Relaxed structures: amorphous SiO2/HfO2 with an oxide layer of 50% C and 50% Cs

Each slab has the added oxide between SiO2 below and HfO2 above. Learned potentials melted, quenched and relaxed it. DFT then relaxed only its middle, for up to 12 steps.

A slab (C4Cs4Hf24O106Si24), relaxed in r2SCAN:
162
Lattice="10.5 0 0 0 10.5 0 0 0 31" pbc="T T F"
O 0.84 8.941 5.466
O 9.098 7.178 5.709
O 3.725 9.862 5.729
O 5.346 7.885 5.785
O 6.382 10.398 5.92
O 1.665 0.791 6.033
O 8.989 4.465 5.971
O 8.192 1.866 6.126
O 2.261 3.598 6.197
O 4.191 5.452 6.162
O 6.791 5.821 6.186
Si 9.937 8.491 6.245
Si 2.143 9.735 6.17
O 8.937 9.77 6.335
Si 5.168 9.394 6.353
Si 8.383 5.905 6.455
Si 7.77 0.373 6.634
Si 5.375 6.476 6.584
Si 1.586 2.216 6.795
Si 9.028 3.075 6.823
O 0.037 2.566 7.001
Si 2.922 4.879 6.989
O 1.899 6.135 7.228
O 2.336 8.826 7.532
O 10.449 7.977 7.7
Si 1.474 7.513 8.008
O 5.347 9.317 7.982
O 8.534 5.994 8.081
O 7.542 0.557 8.229
O 2.355 1.893 8.182
O 5.153 6.781 8.181
O 8.458 3.424 8.321
O 3.437 4.273 8.42
Si 5.214 8.133 9.096
Si 2.932 2.97 9.235
Si 8.52 4.809 9.191
O 1.615 7.231 9.59
Si 7.498 0.554 9.871
O 3.93 8.552 9.966
O 9.883 4.877 10.082
O 6.445 7.791 10.088
O 4.031 2.243 10.17
O 1.754 3.48 10.212
O 7.314 5.029 10.234
O 9.036 0.247 10.296
O 7.112 2.041 10.521
O 6.526 10.066 10.697
O 0.416 9.12 10.942
Si 1.243 7.749 11.07
O 0.67 1.337 11.249
Si 10.231 0.027 11.336
Si 3.74 9.031 11.493
O 3.352 0.087 11.614
Si 1.304 2.764 11.592
Si 10.187 5.16 11.647
Si 6.517 8.432 11.622
Si 3.843 1.614 11.668
Si 7.305 5.322 11.84
O 0.576 6.493 11.839
O 2.526 8.09 12.019
Si 6.699 2.293 12.073
O 0.415 3.875 12.339
O 6.574 6.685 12.261
O 5.049 8.682 12.336
O 2.68 2.487 12.429
O 6.702 3.898 12.448
O 8.816 5.388 12.436
O 5.194 1.84 12.472
O 7.647 9.025 12.661
O 9.783 10.441 12.889
O 7.612 1.347 13.032
Cs 3.932 5.492 13.116
Si 8.238 10.372 13.336
O 8.024 10.184 14.941
O 3.834 1.054 15.357
O 6.356 3.373 15.623
C 6.814 7.129 15.622
O 7.97 7.184 15.617
C 3.419 2.086 15.675
C 7.487 3.123 15.705
O 5.65 7.045 15.658
O 8.623 2.915 15.798
O 10.147 10.38 15.899
O 3.007 3.141 15.959
C 8.862 10.343 16.022
O 8.355 10.469 17.167
O 1.868 0.327 17.736
Cs 2.59 7.74 17.754
Hf 10.437 0.064 18.078
Cs 10.226 4.937 18.845
O 10.299 8.777 18.819
O 4.558 1.882 18.98
O 9.895 1.646 19.059
Cs 5.565 5.099 19.116
Hf 3.046 0.68 19.318
O 3.986 9.468 19.388
O 1.869 2.832 20.311
O 7.089 3.092 20.38
O 1.59 7.119 20.405
O 6.773 7.45 20.351
O 1.213 10.492 20.503
Hf 5.504 1.94 20.728
Hf 0.009 8.25 20.736
O 6.322 10.473 20.704
Hf 5.197 8.616 20.843
Hf 0.104 1.964 20.883
O 4.248 6.786 20.88
O 9.436 6.624 20.977
O 9.755 3.711 21.348
O 3.688 0.974 21.368
O 4.515 3.529 21.566
O 8.953 8.949 21.896
O 9.049 1.324 21.997
Hf 2.688 6.977 22.035
Hf 7.796 7.042 21.978
Hf 2.678 3.337 22.076
Hf 7.987 3.355 22.111
Hf 7.659 10.418 22.206
O 3.737 8.85 22.277
Hf 2.352 10.301 22.259
O 1.915 5.122 22.54
O 7.12 5.174 22.519
O 1.192 8.579 22.588
O 1.398 1.666 22.677
O 6.561 1.729 22.68
O 6.477 8.636 22.664
O 2.584 3.394 24.306
O 7.833 3.405 24.297
O 2.586 6.9 24.304
O 7.836 6.891 24.297
O 2.582 10.396 24.305
O 7.831 10.393 24.297
O 0.059 3.399 24.492
O 5.306 3.399 24.492
O 0.062 6.899 24.497
O 5.309 6.897 24.49
O 0.056 10.399 24.491
O 5.305 10.399 24.493
Hf 1.176 1.648 24.788
Hf 6.422 1.648 24.78
Hf 1.179 5.148 24.788
Hf 6.43 5.148 24.783
Hf 1.178 8.649 24.789
Hf 6.425 8.648 24.779
Hf 3.844 3.396 25.888
Hf 9.091 3.397 25.881
Hf 3.846 6.896 25.886
Hf 9.091 6.895 25.883
Hf 3.841 10.396 25.888
Hf 9.089 10.396 25.88
O 7.799 1.649 26.245
O 7.8 8.645 26.249
O 2.55 1.647 26.259
O 4.992 1.648 26.312
O 10.239 1.647 26.309
O 2.555 5.149 26.258
O 4.997 5.147 26.31
O 7.802 5.15 26.258
O 10.244 5.146 26.311
O 2.552 8.649 26.261
O 4.995 8.646 26.309
O 10.241 8.649 26.313

A slab (C4Cs4Hf24O106Si24), relaxed in r2SCAN:
162
Lattice="10.5 0 0 0 10.5 0 0 0 31" pbc="T T F"
O 9.739 0.756 5.476
O 1.187 9.284 5.606
O 9.006 8.667 5.804
O 8.738 3.546 5.903
O 8.251 6.157 5.888
Si 10.173 9.781 6.062
O 3.973 8.956 6.205
O 6.047 0.08 6.321
O 2.245 6.961 6.263
Si 9.345 2.083 6.387
O 5.645 2.652 6.413
O 3.972 4.904 6.412
O 6.487 8.022 6.474
Si 2.411 8.58 6.478
Si 8.047 7.609 6.601
Si 8.325 4.835 6.825
O 3.032 2.526 6.931
Si 5.438 9.182 6.881
Si 4.377 3.445 7.044
Si 6.451 1.424 7.125
O 0.265 2.458 7.053
O 8.058 1.578 7.247
Si 2.793 5.747 7.191
Si 1.647 2.975 7.685
O 1.712 4.614 7.663
O 6.914 4.845 7.671
O 10.213 9.863 7.683
O 9.506 5.06 7.937
O 2.159 9.079 8.014
O 8.411 7.379 8.21
O 3.34 6.514 8.504
O 5.422 9.258 8.524
O 4.755 3.789 8.605
O 0.404 7.352 8.607
Si 0.667 8.96 8.627
O 5.941 1.275 8.658
Si 9.608 6.411 8.836
O 1.731 2.239 9.114
Si 6.05 4.673 9.052
Si 5.86 10.439 9.556
O 5.454 6.037 9.81
Si 3.893 6.51 10.002
O 0.351 9.432 10.097
O 7.01 3.968 10.161
O 7.313 10.186 10.258
O 9.592 6.048 10.404
O 0.167 3.614 10.536
Si 1.245 2.423 10.615
O 4.8 0.169 10.753
O 3.564 7.944 10.76
O 3.104 5.45 10.948
O 0.655 1.133 11.358
O 2.563 2.814 11.426
Si 10.1 4.85 11.392
O 7.92 1.939 11.611
Si 0.285 10.086 11.554
Si 7.801 0.332 11.687
Si 7.398 3.522 11.722
O 9.222 10.077 12.077
O 8.794 4.358 12.179
Si 2.93 8.43 12.211
O 0.829 5.368 12.347
O 1.467 9.189 12.3
Si 4.946 0.223 12.384
Si 2.46 5.476 12.439
O 6.542 10.472 12.713
O 6.345 3.879 12.812
O 4.422 1.682 12.867
Si 3.121 2.655 12.919
O 4.034 9.435 12.88
O 2.797 6.994 13.046
O 3.16 4.282 13.336
Cs 6.431 6.689 13.338
O 2.147 1.791 13.893
O 0.144 1.014 14.543
C 0.851 2.025 14.466
O 0.662 3.187 14.85
O 8.436 8.993 15.323
Cs 8.294 3.251 15.437
O 5.078 0.746 15.558
O 5.22 9.032 15.813
C 8.047 9.87 15.98
Cs 1.408 8.042 16.14
C 4.724 10.232 16.127
Cs 3.421 3.23 16.357
O 7.675 0.263 16.646
O 6.834 6.332 17.098
O 3.834 10.222 17.098
O 10.462 5.571 17.339
O 3.775 6.532 17.321
Hf 5.418 7.606 17.303
C 9.593 5.538 18.173
O 8.93 4.411 18.564
O 9.034 6.609 18.705
O 5.955 9.196 18.65
O 1.905 1.59 18.78
O 9.043 1.618 18.829
O 2.245 4.335 18.831
O 5.512 1.332 18.905
O 5.5 4.259 18.88
O 1.867 9.566 18.904
O 9.081 9.556 18.936
Hf 3.59 0.437 19.087
Hf 7.348 0.412 19.236
Hf 3.767 5.51 19.156
Hf 7.167 5.654 19.155
O 5.477 6.777 19.216
Hf 0.22 0.457 19.304
O 0.39 7.191 20.343
Hf 5.485 2.899 20.407
Hf 1.943 3.133 20.366
Hf 9.103 3.114 20.403
O 3.431 7.09 20.363
Hf 9.188 8.158 20.392
O 3.685 1.899 20.542
Hf 1.932 8.332 20.492
Hf 5.611 8.333 20.471
O 7.306 1.897 20.625
O 7.405 7.169 20.563
O 0.248 1.851 20.707
O 3.9 9.676 20.732
O 7.347 4.418 20.805
O 0.213 4.319 20.884
O 3.826 4.387 20.926
O 0.226 9.709 20.934
O 7.194 9.718 20.878
O 2.012 3.27 22.538
O 5.537 3.271 22.54
O 9.025 3.268 22.543
O 2.027 8.521 22.536
O 5.546 8.522 22.533
O 9.036 8.519 22.538
O 2.027 0.548 22.729
O 5.532 0.549 22.727
O 9.03 0.549 22.736
O 2.029 5.796 22.736
O 5.534 5.797 22.737
O 9.03 5.799 22.742
Hf 0.276 4.683 23.027
Hf 3.779 4.69 23.02
Hf 7.282 4.684 23.029
Hf 0.278 9.934 23.02
Hf 3.781 9.939 23.013
Hf 7.283 9.935 23.017
Hf 2.024 2.021 24.121
Hf 5.529 2.02 24.122
Hf 9.027 2.021 24.129
Hf 2.033 7.273 24.122
Hf 5.537 7.275 24.121
Hf 9.035 7.275 24.128
O 0.279 0.875 24.547
O 3.777 0.88 24.539
O 7.274 0.875 24.544
O 0.27 3.318 24.504
O 3.771 3.32 24.488
O 7.276 3.318 24.506
O 3.783 6.133 24.545
O 0.283 8.57 24.499
O 3.788 8.573 24.485
O 7.287 8.571 24.497
O 0.286 6.128 24.55
O 7.282 6.129 24.553

A slab (C4Cs4Hf24O106Si24), relaxed in r2SCAN:
162
Lattice="10.5 0 0 0 10.5 0 0 0 31" pbc="T T F"
O 2.934 7.616 5.428
O 2.021 5.082 5.582
O 2.283 10.496 5.796
O 10.009 3.853 5.947
O 4.697 5.555 5.986
Si 3.159 6.142 6.112
O 1.854 2.555 6.201
O 7.084 4.106 6.202
Si 2.674 8.983 6.31
Si 1.091 3.98 6.38
O 6.705 0.15 6.56
Si 2.622 1.268 6.78
O 4.266 1.364 6.768
Si 8.585 3.684 6.793
O 9.384 10.019 6.757
Si 6.032 5.204 6.876
O 4.204 9.258 6.887
O 8.49 2.088 7.137
O 6.965 6.523 7.129
O 1.292 8.655 7.141
Si 5.177 0.056 7.167
Si 8.154 0.487 7.288
O 9.471 7.399 7.36
Si 10.236 8.835 7.553
O 2.877 6.383 7.699
O 1.141 4.42 7.946
O 8.774 4.814 7.974
Si 8.352 6.4 7.992
O 2.164 1.002 8.34
O 5.543 4.683 8.35
O 5.476 10.496 8.73
Si 2.068 5.465 8.762
O 8.065 0.122 8.866
O 10.206 9.215 9.133
O 3.165 4.56 9.517
O 8.037 6.507 9.602
Si 4.709 5.015 9.652
Si 6.726 10.219 9.664
O 1.351 6.425 9.81
O 4.788 6.621 9.804
O 6.743 8.633 9.765
Si 2.444 1.384 9.893
O 3.963 1.868 10.291
O 1.46 2.587 10.367
O 8.359 3.517 10.374
Si 7.488 7.574 10.695
O 2.196 10.48 10.665
Si 10.202 9.054 10.803
O 5.185 4.174 10.947
O 6.641 0.366 11.101
Si 4.642 7.344 11.244
C 8.321 4.219 11.293
O 8.873 8.2 11.325
O 4.096 8.862 11.264
Si 1.699 6.471 11.416
Si 4.417 2.84 11.519
O 1.08 8.135 11.518
O 10.125 10.493 11.532
Si 1.461 3.339 11.835
O 1.135 4.971 11.842
O 3.284 6.565 11.832
O 6.24 7.2 11.76
Si 2.72 9.537 11.87
O 8.279 4.937 12.211
O 3.042 3.197 12.345
Si 6.822 1.177 12.474
O 8.327 1.747 12.519
O 5.565 2.226 12.482
O 0.347 2.478 12.631
Si 9.866 1.108 12.794
O 2.592 9.884 13.347
O 6.551 0.063 13.657
O 9.951 0.48 14.21
O 2.059 6.165 14.265
Cs 8.725 8.322 14.808
C 6.433 0.543 14.931
Cs 4.756 4.334 14.969
O 6.569 1.752 15.129
C 1.479 6.393 15.329
O 0.274 5.947 15.627
O 6.204 10.123 15.775
Cs 9.195 3.244 15.915
Cs 1.709 10.322 16.212
O 1.993 7.124 16.312
O 5.566 6.204 17.126
O 2.777 4.932 17.326
O 3.679 2.893 17.356
O 8.383 5.843 17.408
O 10.021 8.407 17.433
O 4.072 8.771 17.64
Hf 0.211 6.599 17.704
C 2.907 3.772 17.827
Si 6.989 6.56 17.836
Hf 6.009 9.857 17.849
Hf 3.696 6.82 17.88
O 7.227 8.171 17.859
O 7.7 0.187 18.36
O 4.705 0.691 18.366
O 8.222 3.357 18.722
O 2.275 3.421 18.915
O 0.117 4.734 18.874
O 1.811 7.173 18.9
O 10.012 0.343 19.16
Hf 9.06 8.978 19.197
O 2.17 0.224 19.308
O 6.918 6.181 19.446
Hf 3.769 2 19.532
O 9.664 6.984 19.518
Hf 8.509 1.634 19.552
O 4.418 7.156 19.61
Hf 3.611 9.377 19.629
Hf 8.684 5.059 19.655
O 5.628 9.366 19.98
O 5.057 3.196 20.329
O 0.193 8.953 20.604
Hf 1.006 3.888 20.668
Hf 0.763 0.391 20.782
Hf 0.944 7.076 20.806
Hf 6.085 7.5 20.848
O 7.835 8.724 20.818
O 4.149 0.612 20.963
O 2.156 2.123 21.036
O 10.037 2.151 20.977
O 2.279 5.368 21.014
O 7.539 1.016 21.07
O 2.769 8.463 21.171
O 7.673 4.487 21.333
O 10.094 5.281 21.324
Hf 5.896 0.176 22.017
O 4.991 5.91 22.044
Hf 5.838 3.924 22.066
O 7.332 7.025 22.459
O 1.777 10.382 22.649
O 5.304 8.574 22.651
O 1.412 3.738 22.774
O 1.631 6.998 22.789
O 9.788 10.357 22.773
Hf 2.988 1.746 22.911
O 6.483 2.213 22.866
Hf 8.627 5.426 23.029
O 9.673 7.216 23.027
Hf 8.594 1.603 23.063
O 4.036 3.564 23.064
Hf 2.931 5.359 23.088
Hf 3.219 8.783 23.098
O 4.215 0.206 23.336
O 9.283 3.522 23.268
O 7.287 0.019 23.432
Hf 8.29 8.725 23.434
O 6.718 4.938 23.808
Hf 5.844 6.802 23.887
O 3.849 6.949 24.149
Hf 0.595 10.455 24.362
Hf 0.419 3.571 24.468
Hf 0.534 7.109 24.488
O 1.807 1.787 24.574
O 1.888 8.834 24.728
O 9.803 1.605 24.756
O 1.8 5.213 24.797
O 9.824 5.396 24.809
O 7.12 7.929 24.839
O 9.861 8.866 24.913

A slab (C4Cs4Hf24O106Si24), relaxed in r2SCAN:
162
Lattice="10.5 0 0 0 10.5 0 0 0 31" pbc="T T F"
O 0.076 7.246 5.431
O 2.615 6.814 5.607
O 3.907 4.44 6.012
O 7.717 6.801 5.96
O 5.443 2.107 6.098
O 6.523 4.466 6.149
O 1.752 9.341 6.073
O 5.176 6.732 6.249
Si 1.427 7.761 6.183
O 3.986 0.092 6.257
Si 3.738 6.014 6.439
Si 9.23 7.217 6.36
O 6.92 10.473 6.443
O 9.103 8.836 6.546
Si 5.208 3.607 6.575
Si 6.545 5.991 6.716
Si 5.449 0.635 6.777
Si 2.524 10.424 7.005
O 1.488 1.186 7.23
Si 8.323 10.082 7.214
O 9.348 0.839 7.416
O 10.342 3.313 7.445
O 9.539 5.99 7.404
O 1.266 7.563 7.799
Si 0.108 1.765 7.925
O 3.376 6.123 8.024
O 5.057 3.62 8.191
Si 10.142 4.735 8.225
O 5.37 0.556 8.396
O 6.45 5.825 8.367
O 2.964 9.984 8.523
O 7.96 9.428 8.64
O 1.083 5.178 8.835
Si 2.001 6.512 8.795
Si 5.653 4.68 9.254
Si 4.172 0.146 9.402
O 0.871 2.129 9.389
O 9.063 4.468 9.435
O 3.473 1.421 10.111
O 9.629 0.453 10.199
O 6.463 3.594 10.152
O 2.251 7.149 10.217
Si 8.597 9.642 10.159
O 4.536 5.306 10.25
Si 2.08 2.132 10.509
O 9.37 8.298 10.615
O 4.691 9.642 10.552
O 2.607 3.578 11.043
Si 9.102 4.452 11.068
O 7.463 10.139 11.234
Si 10.145 1.441 11.431
O 9.791 3.024 11.408
Si 3.766 4.619 11.517
O 9.85 5.795 11.487
O 1.254 1.342 11.693
Si 6.487 3.471 11.762
Si 2.249 7.175 11.827
O 7.75 4.465 12.042
Si 9.712 7.369 11.973
Si 4.516 9.188 12.088
O 6.853 1.991 12.285
O 2.976 5.788 12.33
O 3.148 8.412 12.302
O 5.016 3.924 12.351
O 0.807 7.566 12.384
Si 7.689 0.615 12.516
O 9.282 0.889 12.71
O 5.753 8.332 12.788
O 8.781 7.713 13.162
O 4.651 10.373 13.231
O 7.197 10.434 13.903
Si 5.878 9.501 13.952
Cs 7.981 5.881 15.084
Cs 10.444 9.069 15.156
O 5.553 8.966 15.441
O 2.322 1.842 15.538
C 1.428 2.545 15.738
O 0.505 3.271 15.867
O 0.337 6.431 16.257
C 6.288 9.206 16.646
O 7.504 9.158 16.569
Cs 3.478 6.984 16.846
Cs 7.755 1.669 17.079
O 0.071 0.689 17.407
Hf 0.339 5.089 17.54
O 6.391 6.365 17.601
O 5.511 9.444 17.607
O 9.093 4.212 17.87
O 2.142 4.401 17.968
O 1.492 9.546 18.023
C 0.687 0.059 18.248
C 6.88 6.649 18.68
O 7.1 7.814 19.191
O 0.146 5.803 19.481
O 7.177 0.247 19.623
O 0.659 0.328 19.562
O 7.233 5.676 19.578
O 3.928 8.192 19.617
O 3.979 0.217 19.69
O 4.03 2.929 19.706
O 7.315 3.056 19.712
O 0.408 3.151 19.784
O 4.047 5.445 19.763
Hf 2.326 4.066 19.941
Hf 9.111 4.112 19.897
Hf 5.677 9.486 19.86
Hf 2.388 9.497 19.963
Hf 5.631 4.056 20.232
O 1.929 7.887 21.075
Hf 7.465 1.411 21.21
Hf 3.914 6.816 21.165
O 9.191 7.924 21.198
Hf 3.943 1.526 21.273
Hf 0.299 1.592 21.259
Hf 0.269 6.757 21.254
Hf 7.494 6.957 21.324
O 2.185 2.578 21.422
O 9.108 2.702 21.403
O 5.738 7.976 21.35
O 5.666 2.654 21.631
O 2.127 5.389 21.59
O 9.063 5.38 21.618
O 2.208 0.07 21.672
O 5.629 0.105 21.684
O 9.192 0.273 21.727
O 5.7 5.429 21.72
O 0.409 6.536 23.335
O 3.892 6.537 23.336
O 7.402 6.531 23.333
O 0.406 1.289 23.354
O 3.896 1.289 23.354
O 7.402 1.284 23.351
O 0.404 4.007 23.547
O 3.904 4.008 23.547
O 7.404 4.002 23.537
O 0.407 9.261 23.537
O 3.902 9.261 23.537
O 7.404 9.257 23.53
Hf 2.154 5.124 23.825
Hf 5.655 5.119 23.821
Hf 9.154 5.118 23.82
Hf 2.154 10.38 23.834
Hf 5.654 10.375 23.829
Hf 9.155 10.374 23.83
Hf 0.404 2.537 24.941
Hf 3.904 2.538 24.94
Hf 7.404 2.535 24.937
Hf 0.406 7.784 24.921
Hf 3.902 7.786 24.922
Hf 7.404 7.783 24.916
O 2.153 1.242 25.316
O 5.654 1.239 25.307
O 9.154 1.237 25.309
O 2.152 6.492 25.3
O 5.652 6.49 25.287
O 9.155 6.487 25.288
O 5.656 8.93 25.348
O 9.153 8.928 25.346
O 2.154 3.687 25.36
O 5.657 3.684 25.359
O 9.15 3.682 25.358
O 2.154 8.934 25.353

A slab (C4Cs4Hf24O106Si24), relaxed in r2SCAN:
162
Lattice="10.5 0 0 0 10.5 0 0 0 31" pbc="T T F"
O 3.533 9.895 5.495
O 1.272 0.677 5.584
O 3.287 2.171 5.551
O 3.229 7.18 5.845
O 9.991 2.781 5.938
Si 2.821 0.724 6.098
O 2.45 4.68 6.062
O 5.011 3.895 6.239
O 9.232 0.253 6.287
Si 0.002 1.269 6.345
O 7.404 2.807 6.394
Si 3.462 3.5 6.458
Si 3.416 8.642 6.526
Si 2.376 6.126 6.756
Si 8.826 3.444 6.866
O 0.836 6.633 6.918
O 8.62 5.064 6.965
Si 6.089 3.212 7.242
O 1.993 8.897 7.322
O 7.237 9.408 7.413
O 4.726 8.61 7.459
Si 8.752 9.887 7.587
O 3.221 0.674 7.704
O 6.768 6.92 7.658
Si 0.744 7.982 7.848
O 9.786 8.64 7.759
O 0.48 1.343 7.905
O 5.498 1.942 8.064
O 3.233 3.182 8.057
Si 7.53 5.58 8.081
Si 6.188 8.374 8.076
O 6.457 4.384 8.293
O 3.021 6.167 8.271
O 9.069 2.975 8.408
Si 3.953 1.817 8.606
O 8.807 0.345 8.906
Si 9.789 1.639 8.965
O 1.11 7.59 9.391
O 8.205 5.767 9.53
Si 2.517 6.786 9.698
O 6.12 8.462 9.699
O 3.937 1.623 10.18
O 3.62 7.817 10.264
O 10.386 1.823 10.429
O 2.24 5.628 10.752
Si 7.814 5.069 10.94
Si 4.971 8.457 10.879
O 7.848 3.445 10.978
O 6.269 5.409 11.333
O 4.763 9.964 11.325
Si 4.59 1.042 11.566
Cs 9.106 8.757 11.644
O 6.073 1.657 11.824
O 8.999 5.73 11.862
Si 10.198 2.001 12.033
Si 7.414 2.459 12.219
O 2.419 3.473 12.19
O 5.459 7.647 12.191
Si 2.407 5.068 12.272
O 8.689 1.402 12.365
O 10.138 3.516 12.515
Si 5.462 6.061 12.604
O 0.956 1.314 12.752
O 3.608 1.286 12.79
O 3.89 5.604 12.782
Si 9.977 5.032 12.998
O 1.018 5.606 13.035
Si 2.319 2.201 13.267
O 7.227 3.321 13.557
O 6.386 5.771 13.894
O 9.038 5.118 14.308
O 0.67 8.534 14.311
Si 7.439 4.635 14.585
O 2.257 2.651 14.742
C 0.369 9.332 15.104
O 7.481 9.803 15.062
O 0.005 10.13 15.861
O 3.841 9.625 15.959
C 7.649 10.428 16.023
O 7.16 4.352 16.077
Cs 4.657 2.176 16.407
Cs 10.431 2.814 16.578
Cs 5.039 6.908 16.623
O 10.287 6.089 16.762
C 9.334 6.717 16.867
O 8.399 7.42 16.879
C 3.016 9.609 16.901
O 7.808 0.602 16.957
O 2.56 8.454 17.349
O 2.59 0.256 17.401
O 1.224 2.623 19.134
O 6.477 2.54 19.153
O 3.705 2.624 19.193
O 8.944 2.555 19.206
O 1.242 6.019 19.185
O 3.722 6.007 19.175
O 6.486 6.091 19.171
O 8.946 6.06 19.246
O 6.486 9.537 19.167
O 1.201 9.569 19.299
O 8.938 9.559 19.285
O 3.719 9.555 19.369
Hf 2.398 0.774 19.488
Hf 2.378 7.856 19.474
Hf 7.652 0.794 19.624
Hf 2.392 4.324 19.643
Hf 7.627 4.308 19.593
Hf 7.667 7.818 19.649
Hf 5.044 2.546 20.705
Hf 10.32 2.563 20.72
Hf 5.04 6.078 20.711
Hf 10.339 6.063 20.732
Hf 5.081 9.553 20.761
Hf 10.328 9.569 20.759
O 6.207 0.812 20.998
O 0.927 0.859 20.961
O 0.939 4.303 21.048
O 6.179 4.309 20.97
O 0.929 7.787 20.966
O 6.209 7.804 21.028
O 8.899 0.837 21.204
O 3.673 0.862 21.166
O 3.672 4.322 21.208
O 8.89 4.301 21.181
O 3.663 7.755 21.158
O 8.914 7.794 21.22
O 4.809 2.562 22.868
O 10.061 2.557 22.884
O 4.81 6.064 22.864
O 10.061 6.059 22.885
O 4.808 9.565 22.867
O 10.059 9.555 22.881
O 2.283 2.562 23.066
O 7.535 2.565 23.073
O 2.28 6.062 23.061
O 7.537 6.067 23.073
O 2.281 9.559 23.063
O 7.533 9.568 23.074
Hf 3.4 0.812 23.349
Hf 3.399 4.314 23.348
Hf 3.399 7.812 23.346
Hf 8.651 0.815 23.368
Hf 8.652 4.315 23.369
Hf 8.651 7.818 23.367
Hf 0.82 2.559 24.463
Hf 6.061 2.566 24.456
Hf 0.819 6.06 24.463
Hf 6.061 6.067 24.453
Hf 0.819 9.558 24.461
Hf 6.06 9.567 24.456
O 4.77 0.819 24.824
O 10.028 0.809 24.837
O 4.768 4.319 24.822
O 10.024 4.307 24.841
O 4.769 7.816 24.82
O 10.024 7.815 24.84
O 1.97 0.808 24.88
O 7.211 0.818 24.891
O 1.967 4.313 24.881
O 7.208 4.317 24.885
O 1.968 7.807 24.881
O 7.208 7.818 24.886

A slab (C4Cs4Hf24O106Si24), relaxed in r2SCAN:
162
Lattice="10.5 0 0 0 10.5 0 0 0 30" pbc="T T F"
O 6.418 1.572 5.108
O 6.151 4.342 5.134
O 4.098 6.416 5.109
O 1.29 6.825 5.153
O 8.534 3.008 5.281
O 9.166 7.465 5.253
O 7.341 9.453 5.415
O 0.769 2.7 5.68
Si 6.956 3.012 5.677
O 10.021 4.987 5.743
Si 5.498 5.743 5.741
O 6.619 6.899 5.685
O 4.811 10.078 5.673
Si 2.75 7.057 5.848
Si 6.309 0.128 5.867
Si 10.364 6.546 5.883
Si 7.791 7.989 5.968
O 2.642 0.963 6.138
Si 9.867 3.431 6.088
O 2.774 8.665 6.079
Si 3.431 10.082 6.502
Si 2.055 2.389 6.636
O 3.116 3.634 6.657
O 5.06 5.32 7.248
O 2.64 6.227 7.242
O 6.863 2.955 7.311
O 6.517 0.387 7.452
O 10.346 6.828 7.495
Si 3.524 4.917 7.601
O 8.091 8.083 7.576
O 9.66 3.035 7.663
O 3.594 10.123 8.108
O 1.585 2.335 8.194
Si 6.589 1.735 8.338
Si 9.029 7.041 8.415
O 8.13 5.674 8.589
Si 0.187 2.761 8.893
O 5.201 2.09 9.096
O 3.345 4.659 9.168
O 7.649 1.366 9.511
Si 3.351 9.87 9.662
O 0.164 4.13 9.783
O 10.384 1.536 9.905
O 5.854 4.707 9.947
O 9.505 7.54 9.876
Si 7.27 5.46 9.958
O 1.796 9.552 10.034
O 4.211 8.54 10.062
O 6.838 6.973 10.358
Si 4.314 4.761 10.454
O 3.728 0.657 10.598
Si 4.769 1.901 10.659
O 8.241 4.559 10.931
O 7.062 9.594 10.868
Si 7.387 0.676 10.981
O 4.135 3.311 11.222
Si 9.861 4.373 11.189
O 3.925 6.125 11.293
Si 10.235 1.441 11.523
O 6.082 1.495 11.537
Si 9.701 7.323 11.484
Si 4.07 7.775 11.496
Si 6.908 8.117 11.51
Si 1.456 9.403 11.62
O 8.747 0.864 11.839
O 10.276 5.828 11.78
O 10.219 3.012 12.046
O 0.249 8.418 11.99
O 0.903 0.411 12.093
O 2.788 8.562 12.207
O 8.295 7.663 12.258
O 5.481 7.968 12.3
O 2.289 5.261 13.672
C 3.306 4.801 13.966
O 4.33 4.343 14.275
O 6.775 10.164 14.264
O 4.551 10.339 14.45
Cs 7.403 2.893 14.551
O 9.651 4.872 14.927
C 5.712 10.145 14.938
Cs 2.684 1.688 15.503
O 9.194 1.124 15.637
Cs 3.084 8.008 15.579
Cs 8.632 7.981 15.558
C 0.025 4.848 15.839
O 5.781 9.876 16.25
O 0.503 3.697 16.308
O 0.483 5.99 16.349
O 0.259 10.264 16.431
C 9.829 0.66 16.564
O 9.646 1.036 17.87
O 7.002 1.321 18.136
O 7.062 8.137 18.133
O 1.827 8.263 18.094
O 1.657 1.286 18.198
O 4.493 1.378 18.157
O 4.598 4.747 18.209
O 7.054 4.717 18.161
O 1.868 4.795 18.23
O 4.575 8.112 18.169
O 9.829 8.227 18.242
Hf 5.869 9.98 18.315
Hf 0.69 3.173 18.439
O 9.831 4.783 18.366
Hf 0.621 6.482 18.483
Hf 0.656 9.905 18.547
Hf 5.854 3.002 18.632
Hf 5.891 6.46 18.627
Hf 8.401 1.232 19.684
Hf 3.171 1.27 19.681
Hf 8.44 4.729 19.74
Hf 3.225 4.777 19.723
Hf 8.451 8.218 19.701
Hf 3.237 8.251 19.685
O 7.328 9.979 19.826
O 2.097 6.545 19.949
O 9.855 2.842 20.029
O 2.106 3.034 19.95
O 7.303 2.972 20.044
O 7.318 6.471 20.032
O 2.117 9.984 19.953
O 4.638 9.996 20.044
O 9.851 10.068 20.122
O 4.61 3.002 20.198
O 4.624 6.488 20.195
O 9.851 6.516 20.177
O 3.461 1.242 21.829
O 8.71 1.242 21.831
O 3.461 4.744 21.829
O 8.71 4.742 21.831
O 3.461 8.242 21.828
O 8.711 8.24 21.83
O 0.738 1.239 22.031
O 5.99 1.241 22.027
O 0.738 4.738 22.029
O 5.99 4.74 22.026
O 0.739 8.239 22.028
O 5.989 8.241 22.025
Hf 4.878 2.991 22.312
Hf 10.126 2.988 22.317
Hf 4.877 6.491 22.311
Hf 10.126 6.488 22.316
Hf 4.878 9.992 22.313
Hf 10.128 9.987 22.316
Hf 2.214 1.238 23.416
Hf 7.463 1.239 23.416
Hf 2.214 4.738 23.416
Hf 7.463 4.74 23.416
Hf 2.215 8.237 23.415
Hf 7.462 8.24 23.415
O 1.069 2.988 23.844
O 3.509 2.99 23.784
O 6.318 2.992 23.84
O 8.759 2.991 23.79
O 1.07 6.488 23.841
O 3.51 6.491 23.787
O 6.319 6.491 23.838
O 8.76 6.491 23.791
O 1.069 9.987 23.841
O 3.511 9.99 23.785
O 6.318 9.991 23.838
O 8.76 9.989 23.788
